Relaxed structures: F-43m BN(100) on Pnna GeAsSe(001)

8 cells of BN(100) on 1 of GeAsSe(001), with [011] along [100]; the film is strained by −0.2% and −0.3% in the plane and +0.2% along its normal. The learned potential PET-MAD placed the film on the substrate, for up to three pairs of terminations. DFT then relaxed up to 6 Å on each side of the interface, with the rest of the substrate held and the rest of the film rigid, and the same atoms of each slab alone.

The interface (As16B64Ge16N64Se16), relaxed in r2SCAN+rVV10:
176
Lattice="5.0911 0 0 0 10.1889 0 0 0 50.4" pbc="T T F"
Se 4.739 1.583 6.838
Se 2.9 8.609 6.836
As 2.148 4.232 7.114
As 0.402 5.965 7.113
Ge 3.823 0 8.32
Ge 1.03 2.556 8.512
Ge 1.521 7.64 8.514
Ge 3.821 5.096 8.717
As 2.145 0.879 9.913
As 0.406 9.315 9.918
Se 4.718 3.491 10.192
Se 2.925 6.698 10.192
Se 2.181 3.502 12.815
Se 0.365 6.687 12.815
As 4.691 0.873 13.05
As 2.945 9.316 13.05
Ge 1.273 5.094 14.301
Ge 3.595 2.547 14.476
Ge 4.041 7.642 14.476
Ge 1.273 0 14.652
As 4.691 4.222 15.903
As 2.945 5.967 15.903
Se 2.181 1.592 16.138
Se 0.365 8.597 16.138
Se 4.726 1.592 18.737
Se 2.91 8.597 18.737
As 2.146 4.222 18.972
As 0.4 5.967 18.972
Ge 3.818 0 20.223
Ge 1.05 2.547 20.398
Ge 1.496 7.642 20.398
Ge 3.818 5.094 20.574
As 2.146 0.873 21.824
As 0.4 9.316 21.824
Se 4.726 3.502 22.059
Se 2.91 6.687 22.059
Se 2.203 3.553 24.639
Se 0.37 6.672 24.652
As 4.684 0.888 24.864
As 2.974 9.317 24.868
Ge 1.291 5.11 26.163
Ge 3.603 2.573 26.298
Ge 4.059 7.645 26.312
Ge 1.284 0.012 26.431
As 4.694 4.224 27.759
As 2.971 5.99 27.764
Se 2.078 1.673 27.912
Se 0.492 8.546 27.92
B 2.474 1.277 30.464
B 5.008 3.834 30.463
B 2.471 6.382 30.465
B 5.008 8.936 30.459
N 2.467 0.025 30.913
N 2.469 2.533 30.921
N 5.017 2.58 30.911
N 2.462 5.125 30.916
N 5.012 5.091 30.917
N 2.462 7.639 30.907
N 5.004 7.678 30.916
N 5.009 10.188 30.914
B 1.193 0.012 31.813
B 3.738 0.011 31.816
B 1.195 2.556 31.82
B 3.739 2.556 31.818
B 1.192 5.11 31.822
B 3.737 5.107 31.82
B 1.191 7.656 31.814
B 3.738 7.66 31.816
N 1.18 1.282 32.73
N 3.751 1.283 32.73
N 1.203 3.834 32.728
N 3.726 3.833 32.732
N 1.178 6.384 32.733
N 3.748 6.385 32.728
N 1.203 8.928 32.731
N 3.723 8.928 32.732
B 2.465 1.286 33.629
B 5.01 1.286 33.632
B 2.462 3.833 33.635
B 5.011 3.832 33.634
B 2.466 6.381 33.633
B 5.007 6.382 33.636
B 2.465 8.928 33.634
B 5.008 8.928 33.631
N 2.463 0.013 34.535
N 5.009 0.013 34.535
N 2.463 2.56 34.535
N 5.009 2.56 34.535
N 2.463 5.107 34.535
N 5.009 5.107 34.535
N 2.463 7.654 34.535
N 5.009 7.654 34.535
B 1.191 0.013 35.439
B 3.736 0.013 35.439
B 1.191 2.56 35.439
B 3.736 2.56 35.439
B 1.191 5.107 35.439
B 3.736 5.107 35.439
B 1.191 7.654 35.439
B 3.736 7.654 35.439
N 1.191 1.286 36.343
N 3.736 1.286 36.343
N 1.191 3.833 36.343
N 3.736 3.833 36.343
N 1.191 6.38 36.343
N 3.736 6.38 36.343
N 1.191 8.928 36.343
N 3.736 8.928 36.343
B 2.463 1.286 37.247
B 5.009 1.286 37.247
B 2.463 3.833 37.247
B 5.009 3.833 37.247
B 2.463 6.38 37.247
B 5.009 6.38 37.247
B 2.463 8.928 37.247
B 5.009 8.928 37.247
N 2.463 0.013 38.151
N 5.009 0.013 38.151
N 2.463 2.56 38.151
N 5.009 2.56 38.151
N 2.463 5.107 38.151
N 5.009 5.107 38.151
N 2.463 7.654 38.151
N 5.009 7.654 38.151
B 1.191 0.013 39.055
B 3.736 0.013 39.055
B 1.191 2.56 39.055
B 3.736 2.56 39.055
B 1.191 5.107 39.055
B 3.736 5.107 39.055
B 1.191 7.654 39.055
B 3.736 7.654 39.055
N 1.191 1.286 39.959
N 3.736 1.286 39.959
N 1.191 3.833 39.959
N 3.736 3.833 39.959
N 1.191 6.38 39.959
N 3.736 6.38 39.959
N 1.191 8.928 39.959
N 3.736 8.928 39.959
B 2.464 1.287 40.849
B 5.01 1.287 40.85
B 2.464 3.834 40.85
B 5.01 3.834 40.849
B 2.464 6.381 40.849
B 5.01 6.381 40.85
B 2.464 8.928 40.85
B 5.01 8.928 40.849
N 2.463 0.026 41.757
N 5.009 0 41.757
N 2.463 2.548 41.757
N 5.009 2.573 41.757
N 2.463 5.12 41.757
N 5.009 5.095 41.757
N 2.463 7.642 41.757
N 5.009 7.667 41.757
B 1.191 0.013 42.666
B 3.736 0.013 42.666
B 1.19 2.56 42.666
B 3.737 2.56 42.666
B 1.191 5.107 42.666
B 3.736 5.107 42.666
B 1.19 7.654 42.666
B 3.737 7.654 42.666
N 1.186 1.286 43.575
N 3.744 1.286 43.573
N 1.199 3.833 43.573
N 3.732 3.833 43.575
N 1.186 6.38 43.575
N 3.744 6.38 43.573
N 1.199 8.927 43.573
N 3.732 8.927 43.575
B 5.01 1.287 43.958
B 2.465 3.834 43.958
B 5.01 6.381 43.958
B 2.465 8.928 43.958

The interface (As16B64Ge16N64Se16), relaxed in r2SCAN+rVV10:
176
Lattice="5.0911 0 0 0 10.1889 0 0 0 51.2" pbc="T T F"
Se 4.739 1.583 6.691
Se 2.9 8.609 6.689
As 2.148 4.232 6.967
As 0.402 5.965 6.966
Ge 3.823 0 8.174
Ge 1.03 2.556 8.366
Ge 1.521 7.64 8.367
Ge 3.821 5.096 8.57
As 2.145 0.879 9.766
As 0.406 9.315 9.771
Se 4.718 3.491 10.045
Se 2.925 6.698 10.045
Se 2.181 3.502 12.668
Se 0.365 6.687 12.668
As 4.691 0.873 12.903
As 2.945 9.316 12.903
Ge 1.273 5.094 14.154
Ge 3.595 2.547 14.33
Ge 4.041 7.642 14.33
Ge 1.273 0 14.505
As 4.691 4.222 15.756
As 2.945 5.967 15.756
Se 2.181 1.592 15.991
Se 0.365 8.597 15.991
Se 4.726 1.592 18.59
Se 2.91 8.597 18.59
As 2.146 4.222 18.825
As 0.4 5.967 18.825
Ge 3.818 0 20.076
Ge 1.05 2.547 20.251
Ge 1.496 7.642 20.251
Ge 3.818 5.094 20.427
As 2.146 0.873 21.678
As 0.4 9.316 21.678
Se 4.726 3.502 21.913
Se 2.91 6.687 21.913
Se 2.15 3.44 24.526
Se 0.324 6.622 24.523
As 4.653 0.812 24.771
As 2.911 9.258 24.774
Ge 1.234 5.03 26.009
Ge 3.569 2.496 26.19
Ge 3.991 7.563 26.185
Ge 1.232 10.124 26.368
As 4.664 4.162 27.616
As 2.9 5.893 27.611
Se 2.122 1.559 27.825
Se 0.343 8.498 27.824
N 5.058 1.204 30.124
N 2.496 3.747 30.124
N 5.054 6.281 30.123
N 2.505 8.822 30.123
B 0.962 1.19 31.044
B 4.058 1.192 31.04
B 1.499 3.74 31.045
B 3.496 3.734 31.046
B 0.96 6.286 31.044
B 4.055 6.283 31.045
B 1.509 8.827 31.042
B 3.504 8.834 31.039
N 1.234 2.466 31.887
N 3.779 2.463 31.893
N 1.232 5.014 31.889
N 3.773 5.008 31.889
N 1.229 7.557 31.892
N 3.778 7.558 31.885
N 1.235 10.102 31.887
N 3.778 10.108 31.887
B 2.504 2.445 32.803
B 5.055 2.474 32.805
B 2.501 5.021 32.806
B 5.049 4.993 32.8
B 2.504 7.538 32.801
B 5.047 7.565 32.803
B 2.507 10.114 32.802
B 5.051 10.085 32.8
N 2.504 1.186 33.704
N 5.049 1.183 33.702
N 2.505 3.732 33.704
N 5.048 3.736 33.704
N 2.505 6.281 33.705
N 5.05 6.277 33.705
N 2.504 8.825 33.702
N 5.05 8.825 33.703
B 1.231 1.183 34.605
B 3.777 1.183 34.605
B 1.231 3.73 34.605
B 3.777 3.73 34.605
B 1.231 6.277 34.605
B 3.777 6.277 34.605
B 1.231 8.824 34.605
B 3.777 8.824 34.605
N 1.231 2.456 35.509
N 3.777 2.456 35.509
N 1.231 5.003 35.509
N 3.777 5.003 35.509
N 1.231 7.551 35.509
N 3.777 7.551 35.509
N 1.231 10.098 35.509
N 3.777 10.098 35.509
B 2.504 2.456 36.413
B 5.05 2.456 36.413
B 2.504 5.003 36.413
B 5.05 5.003 36.413
B 2.504 7.551 36.413
B 5.05 7.551 36.413
B 2.504 10.098 36.413
B 5.05 10.098 36.413
N 2.504 1.183 37.317
N 5.05 1.183 37.317
N 2.504 3.73 37.317
N 5.05 3.73 37.317
N 2.504 6.277 37.317
N 5.05 6.277 37.317
N 2.504 8.824 37.317
N 5.05 8.824 37.317
B 1.231 1.183 38.221
B 3.777 1.183 38.221
B 1.231 3.73 38.221
B 3.777 3.73 38.221
B 1.231 6.277 38.221
B 3.777 6.277 38.221
B 1.231 8.824 38.221
B 3.777 8.824 38.221
N 1.231 2.456 39.125
N 3.777 2.456 39.125
N 1.231 5.003 39.125
N 3.777 5.003 39.125
N 1.231 7.551 39.125
N 3.777 7.551 39.125
N 1.231 10.098 39.125
N 3.777 10.098 39.125
B 2.504 2.456 40.029
B 5.05 2.456 40.029
B 2.504 5.003 40.029
B 5.05 5.003 40.029
B 2.504 7.551 40.029
B 5.05 7.551 40.029
B 2.504 10.098 40.029
B 5.05 10.098 40.029
N 2.503 1.183 40.939
N 5.049 1.183 40.93
N 2.504 3.73 40.93
N 5.049 3.73 40.939
N 2.503 6.277 40.939
N 5.049 6.277 40.93
N 2.504 8.825 40.93
N 5.049 8.824 40.939
B 1.21 1.183 41.821
B 3.797 1.182 41.821
B 1.252 3.729 41.821
B 3.756 3.73 41.821
B 1.21 6.277 41.821
B 3.797 6.276 41.821
B 1.252 8.824 41.821
B 3.756 8.824 41.821
N 1.231 2.458 42.746
N 3.777 2.457 42.746
N 1.231 5.004 42.746
N 3.777 5.005 42.746
N 1.231 7.552 42.746
N 3.777 7.551 42.746
N 1.231 10.098 42.746
N 3.777 10.099 42.746
B 2.503 0.193 43.577
B 2.505 2.176 43.572
B 5.049 2.74 43.577
B 5.05 4.723 43.572
B 2.503 5.287 43.577
B 2.505 7.271 43.572
B 5.049 7.834 43.577
B 5.05 9.818 43.572
N 2.501 1.185 44.529
N 5.047 3.733 44.529
N 2.501 6.28 44.529
N 5.047 8.827 44.529
